Relaxed surfaces of Ba6S6HfTe4 (P-3)

Miller indices refer to the conventional cell with roughly a = 10.1 Å, c = 6.1 Å. A slab's termination, or an adsorbate's site, needn't be the most stable one. Unless it was free, the lattice is the bulk crystal's, which may come from another functional.

A (10-10) slab (12 Ba, 2 Hf, 12 S and 8 Te atoms), relaxed in r2SCAN+rVV10:
34
Lattice="6.0466 0 0 0 10.1432 0 0 0 30.5735" pbc="T T F"
Te 5.904 0.029 7.787
Ba 4.4 3.254 8.028
Ba 1.6 6.969 8.071
Te 3.155 10.108 8.073
S 1.357 4.039 8.927
S 4.667 6.155 8.971
Ba 1.549 1.618 10.797
S 4.664 2.854 10.905
Hf 6.038 5.07 10.909
Ba 4.494 8.524 10.915
S 1.372 7.285 10.963
S 1.38 3.936 12.769
S 4.661 6.146 12.807
Te 0.125 -0.001 13.831
Te 2.884 10.141 13.797
Ba 4.464 3.313 13.86
Ba 1.58 6.729 13.91
Ba 1.582 1.759 16.713
Te 5.922 5.072 16.743
Ba 4.467 8.486 16.663
Te 3.163 5.074 16.777
S 4.667 1.136 17.804
S 1.386 9.069 17.767
S 4.674 7.93 19.61
Hf 0.009 0.002 19.665
S 1.383 2.217 19.668
Ba 1.553 6.691 19.658
Ba 4.497 3.454 19.776
S 4.69 1.033 21.647
S 1.38 9.059 21.602
Ba 1.647 1.817 22.545
Te 2.891 5.107 22.5
Ba 4.447 8.245 22.503
Te 0.143 5.043 22.787

A (0001) slab (12 Ba, 2 Hf, 12 S and 8 Te atoms), relaxed in r2SCAN+rVV10:
34
Lattice="10.1432 0 0 -5.0716 8.7843 0 0 0 27.6303" pbc="T T F"
Te 5.072 2.928 7.896
Ba 6.705 0.078 9.323
Ba 1.787 2.939 9.323
Ba 6.723 5.768 9.323
S -1.05 1.877 9.442
S 3.971 6.936 9.442
S -2.921 8.755 9.442
Te 5.072 2.928 10.67
Hf 0 0 10.792
Te 0 5.856 10.803
S 1.116 1.953 12.209
S -3.938 6.842 12.209
S 2.823 8.774 12.209
Ba 3.419 0.036 12.385
Ba 8.403 2.943 12.385
Ba 3.393 5.805 12.385
Te 0 5.856 13.579
Te 5.072 2.928 14.051
Ba 1.679 2.979 15.245
Ba -3.331 5.841 15.245
Ba 1.652 8.749 15.245
S 2.249 0.01 15.421
S 9.01 1.942 15.421
S 3.956 6.832 15.421
Hf 0 0 16.838
Te 5.072 2.928 16.828
Te 0 5.856 16.961
S 7.992 0.029 18.188
S 1.101 1.848 18.188
S 6.122 6.907 18.188
Ba -1.652 3.017 18.307
Ba 3.285 5.846 18.307
Ba -1.633 8.706 18.307
Te 0 5.856 19.734

A (11-20) slab (18 Ba, 3 Hf, 18 S and 12 Te atoms), relaxed in r2SCAN+rVV10:
51
Lattice="6.0466 0 0 0 17.5686 0 0 0 32.8002" pbc="T T F"
Ba 4.59 8.814 8.041
S 1.565 8.823 8.452
Ba 1.711 5.937 9.814
Ba 1.686 11.687 9.845
S 4.783 6.953 10.293
S 4.769 10.641 10.314
Te 0.178 3.031 11.147
Te 3.256 14.624 11.166
Te 2.946 3 11.418
Te 6.03 14.495 11.402
Hf 5.902 8.794 11.706
S 1.396 6.98 12.54
S 1.385 10.607 12.561
Ba 4.531 0.031 12.856
Ba 4.544 5.645 13.152
Ba 4.489 11.899 13.185
S 4.601 8.772 13.719
S 1.407 0.017 14.248
Ba 1.6 2.949 14.718
Ba 1.618 14.648 14.658
Ba 1.573 8.779 14.995
S 4.681 15.671 15.243
S 4.682 1.922 15.279
Hf 0 0 16.4
Te 0.008 5.845 16.401
Te 3.037 5.829 16.39
Te 3.01 11.74 16.41
Te 6.038 11.723 16.399
S 1.364 15.647 17.521
S 1.366 1.898 17.557
Ba 4.473 8.789 17.805
Ba 4.429 2.92 18.143
Ba 4.447 14.62 18.082
S 4.639 17.551 18.552
S 1.446 8.796 19.082
Ba 1.558 5.67 19.616
Ba 1.503 11.923 19.648
Ba 1.516 17.538 19.944
S 4.662 6.962 20.239
S 4.65 10.588 20.26
Hf 0.144 8.774 21.094
Te 0.016 3.073 21.398
Te 3.101 14.569 21.382
Te 2.79 2.945 21.634
Te 5.868 14.537 21.653
S 1.277 6.927 22.486
S 1.263 10.615 22.507
Ba 4.361 5.881 22.955
Ba 4.336 11.632 22.986
S 4.482 8.746 24.349
Ba 1.457 8.755 24.759
